Relaxed surfaces of NiO2 (P-3m1)

Miller indices refer to the conventional cell with roughly a = 2.8 Å, c = 4.6 Å. A slab's termination, or an adsorbate's site, needn't be the most stable one. Unless it was free, the lattice is the bulk crystal's, which may come from another functional.

A (0001) slab (4 Ni and 8 O atoms), relaxed in r2SCAN+rVV10+U:
12
Lattice="2.7696 0 0 -1.3848 2.3985 0 0 0 28.9176" pbc="T T F"
O 1.385 0.8 6.987
Ni 0 0 7.933
O 0 1.599 8.877
O 1.385 0.8 11.34
Ni 0 0 12.284
O 0 1.599 13.228
O 1.385 0.8 15.69
Ni 0 0 16.634
O 0 1.599 17.578
O 1.385 0.8 20.041
Ni 0 0 20.985
O 0 1.599 21.93

A (11-23) slab (22 Ni and 44 O atoms), relaxed in r2SCAN+rVV10+U:
66
Lattice="6.4755 0 0 -3.5537 8.9117 0 0 0 24.9957" pbc="T T F"
O -0.441 1.73 6.764
Ni -0.034 0.131 7.192
O -2.443 7.649 7.426
O 1.73 7.625 7.364
O 4.123 3.823 7.561
Ni 2.953 6.382 7.975
Ni 5.105 2.249 8.236
O 3.46 0.485 8.412
O 4.296 4.938 8.414
O 1.761 4.995 8.36
O 5.961 0.678 8.823
Ni 1.151 8.245 9.046
Ni 2.982 3.798 9.086
O 1.746 2.43 9.332
O -0.059 6.866 9.349
O 2.428 6.948 9.662
O 4.168 2.572 9.765
Ni 2.957 1.184 10.009
Ni 1.164 5.634 10.007
O -0.071 4.281 10.334
O -1.843 8.736 10.355
O 2.368 4.4 10.702
O 0.606 8.854 10.686
Ni 1.152 3.041 11.001
Ni -0.625 7.501 11.007
O -0.075 1.691 11.343
O -1.846 6.143 11.333
O 2.366 1.822 11.674
O 0.602 6.265 11.657
Ni 1.152 0.461 12.001
Ni -0.628 4.914 11.997
O 4.619 3.569 12.348
O 2.841 8.015 12.338
O 0.593 3.674 12.647
O -1.183 8.139 12.658
Ni -0.636 2.329 12.999
Ni -2.416 6.781 12.994
O 4.61 0.978 13.338
O 2.846 5.421 13.322
O 0.582 1.099 13.663
O -1.188 5.551 13.653
Ni 4.06 4.201 13.995
Ni 2.283 8.653 13.989
O 2.843 2.842 14.294
O 1.052 7.301 14.31
O 3.501 7.418 14.64
O 5.283 2.961 14.662
Ni 4.048 1.609 14.989
Ni 2.254 6.059 14.987
O 1.043 4.671 15.231
O 2.783 0.295 15.334
O 5.27 0.377 15.646
O 3.466 4.813 15.664
Ni 2.23 3.445 15.91
Ni 0.507 7.91 15.95
O -0.75 6.564 16.173
O 3.451 2.248 16.636
O 0.916 2.305 16.582
O 1.751 6.758 16.583
Ni 0.107 4.993 16.76
Ni 2.259 0.86 17.021
O 1.088 3.42 17.435
O -2.374 8.506 17.57
O -0.072 8.53 17.632
Ni -1.229 7.112 17.803
O -0.823 5.512 18.232

A (11-23) slab (22 Ni and 44 O atoms), relaxed in r2SCAN+rVV10+U:
66
Lattice="6.4755 0 0 -3.5537 8.9117 0 0 0 24.9957" pbc="T T F"
O -0.522 1.663 6.737
Ni -0.015 0.087 7.207
O -2.429 7.624 7.413
O 1.733 7.614 7.368
O 4.061 3.751 7.536
Ni 2.959 6.343 7.948
Ni 5.043 2.176 8.216
O 3.514 0.545 8.398
O 4.291 4.888 8.352
O 1.751 4.98 8.362
O 5.984 0.667 8.831
Ni 1.164 8.237 9.048
Ni 2.972 3.786 9.083
O 1.74 2.424 9.339
O -0.061 6.87 9.343
O 2.41 6.955 9.674
O 4.169 2.572 9.776
Ni 2.96 1.187 10.016
Ni 1.162 5.634 10.003
O -0.073 4.276 10.334
O -1.84 8.738 10.35
O 2.367 4.403 10.7
O 0.609 8.852 10.688
Ni 1.15 3.042 11.004
Ni -0.625 7.501 11.004
O -0.075 1.691 11.346
O -1.848 6.144 11.332
O 2.367 1.817 11.674
O 0.598 6.265 11.655
Ni 1.152 0.46 12.002
Ni -0.629 4.914 11.994
O 4.619 3.566 12.348
O 2.841 8.017 12.34
O 0.593 3.676 12.648
O -1.183 8.137 12.656
Ni -0.635 2.329 13.001
Ni -2.415 6.782 12.994
O 4.614 0.978 13.34
O 2.845 5.426 13.322
O -1.189 5.552 13.65
O 0.584 1.098 13.664
Ni 4.062 4.201 13.992
Ni 2.283 8.653 13.991
O 2.845 2.84 14.296
O 1.049 7.302 14.308
O 3.498 7.417 14.645
O 5.285 2.966 14.662
Ni 4.05 1.609 14.992
Ni 2.252 6.056 14.979
O 1.043 4.671 15.22
O 2.801 0.288 15.322
O 5.272 0.372 15.653
O 3.471 4.819 15.656
Ni 2.24 3.456 15.912
Ni 0.494 7.917 15.948
O -0.773 6.576 16.165
O 3.461 2.262 16.634
O 0.92 2.355 16.644
O 1.697 6.698 16.597
Ni 0.169 5.067 16.779
Ni 2.253 0.899 17.047
O 1.151 3.491 17.46
O -2.389 8.531 17.583
O -0.075 8.54 17.628
Ni -1.249 7.155 17.789
O -0.742 5.58 18.259

A (01-11) slab (8 Ni and 16 O atoms), relaxed in r2SCAN+rVV10+U:
24
Lattice="2.7696 0 0 -1.3848 4.9672 0 0 0 29.171" pbc="T T F"
O 0 3.736 6.941
Ni 1.385 4.805 7.329
O 1.385 1.081 7.522
O 1.385 4.816 9.139
Ni 1.385 1.075 9.37
O 0 2.289 9.595
O 1.385 1.053 11.236
Ni 0 2.27 11.455
O 1.385 3.488 11.68
O 0 2.248 13.312
Ni 1.385 3.463 13.541
O 0 4.678 13.774
O 1.385 3.429 15.397
Ni 0 4.645 15.63
O 0 0.892 15.859
O 0 4.62 17.491
Ni 0 0.87 17.716
O 1.385 2.087 17.935
O 0 0.852 19.576
Ni 1.385 2.066 19.801
O 0 3.291 20.032
O 1.385 2.059 21.649
Ni 0 3.302 21.842
O 1.385 4.372 22.23

A (10-11) slab (8 Ni and 16 O atoms), relaxed in r2SCAN+rVV10+U:
24
Lattice="2.7696 0 0 1.3848 4.9672 0 0 0 30.9947" pbc="T T F"
O 2.77 2.284 7.016
Ni 1.385 2.56 8.112
O 1.385 1.016 9.057
O 2.77 3.051 9.276
Ni 2.77 1.462 10.226
O 1.385 4.828 11.185
O 1.385 1.905 11.375
Ni 1.385 0.314 12.336
O 2.77 3.69 13.291
O 2.77 0.764 13.489
Ni 1.385 4.137 14.444
O 1.385 2.544 15.397
O 2.77 4.585 15.598
Ni 2.77 2.991 16.551
O 2.77 1.398 17.505
O 1.385 3.439 17.704
Ni 1.385 1.847 18.659
O 1.385 0.256 19.619
O 2.77 2.301 19.809
Ni 2.77 0.699 20.769
O 1.385 4.078 21.719
O 1.385 1.145 21.937
Ni 2.77 4.569 22.882
O 1.385 4.845 23.979

A (01-12) slab (10 Ni and 20 O atoms), relaxed in r2SCAN+rVV10+U:
30
Lattice="2.7696 0 0 0 6.4755 0 0 0 28.8052" pbc="T T F"
O 1.385 1.123 7.061
O 1.385 5.223 7.309
Ni 0 6.36 7.301
O 0 2.947 8.622
Ni 1.385 1.73 8.812
O 0 0.496 9
O 1.385 4.765 10.213
Ni 0 3.539 10.386
O 1.385 2.318 10.577
O 0 0.079 11.819
Ni 1.385 5.328 11.985
O 0 4.105 12.153
O 1.385 1.861 13.436
Ni 0 0.634 13.595
O 1.385 5.884 13.758
O 0 3.632 15.047
Ni 1.385 2.407 15.21
O 0 1.18 15.369
O 1.385 5.412 16.652
Ni 0 4.188 16.82
O 1.385 2.962 16.986
O 0 0.722 18.229
Ni 1.385 5.977 18.419
O 0 4.751 18.592
O 1.385 2.545 19.805
Ni 0 1.311 19.993
O 1.385 0.093 20.183
Ni 1.385 3.157 21.504
O 0 4.293 21.497
O 0 1.918 21.744

A (01-13) slab (10 Ni and 20 O atoms), relaxed in r2SCAN+rVV10+U:
30
Lattice="2.7696 0 0 -1.3848 8.4082 0 0 0 25.9362" pbc="T T F"
O 1.385 1.103 7.062
Ni 1.385 8.34 7.533
O 0 7.226 7.756
O 0 3.191 8.25
Ni 1.385 2.029 8.667
O 0 0.856 9.086
O 1.385 5.269 9.464
Ni 0 4.103 9.873
O 1.385 2.937 10.29
O 0 7.337 10.706
Ni 1.385 6.162 11.096
O 0 4.994 11.497
O 0 0.975 11.952
Ni 0 8.21 12.345
O 1.385 7.037 12.733
O 1.385 3.029 13.203
Ni 0 1.856 13.591
O 1.385 0.683 13.984
O 0 5.072 14.44
Ni 1.385 3.904 14.84
O 0 2.729 15.231
O 1.385 7.129 15.646
Ni 0 5.963 16.063
O 1.385 4.797 16.472
O 1.385 0.802 16.851
Ni 1.385 8.036 17.269
O 0 6.875 17.686
O 0 2.839 18.18
Ni 1.385 1.726 18.403
O 0 0.555 18.874

A (0001) slab (2 Ni and 4 O atoms), relaxed in RPBE:
6
Lattice="2.7696 0 0 -1.3848 2.3985 0 0 0 20.2671" pbc="T T F"
O 1.385 0.8 6.181
Ni 0 0 7.163
O 0 1.599 8.146
O 1.385 0.8 12.121
Ni 0 0 13.104
O 0 1.599 14.086

A (0001) slab with H added as an adsorbate (1 H, 8 Ni and 16 O atoms, net moment 1 μB), relaxed in RPBE with the first 12 atoms held:
25
Lattice="5.5392 0 0 -2.7696 4.7971 0 0 0 20.2671" pbc="T T F"
O 1.385 0.8 4.931
O 4.154 0.8 4.931
O 0 3.198 4.931
O 2.77 3.198 4.931
Ni 0 0 5.913
Ni 2.77 0 5.913
Ni -1.385 2.399 5.913
Ni 1.385 2.399 5.913
O 0 1.599 6.896
O 2.77 1.599 6.896
O -1.385 3.998 6.896
O 1.385 3.998 6.896
O 2.787 2.972 10.846
O 1.387 0.733 10.94
O 4.186 0.732 10.94
O 0.017 3.132 10.924
Ni 1.416 2.335 11.904
Ni 4.158 2.335 11.904
Ni 0.017 4.729 11.905
Ni 2.787 4.69 11.874
O 2.787 1.529 12.9
O -1.379 3.925 12.885
O 1.413 3.925 12.885
O 0.018 1.681 13.057
H 0.016 2.108 13.935
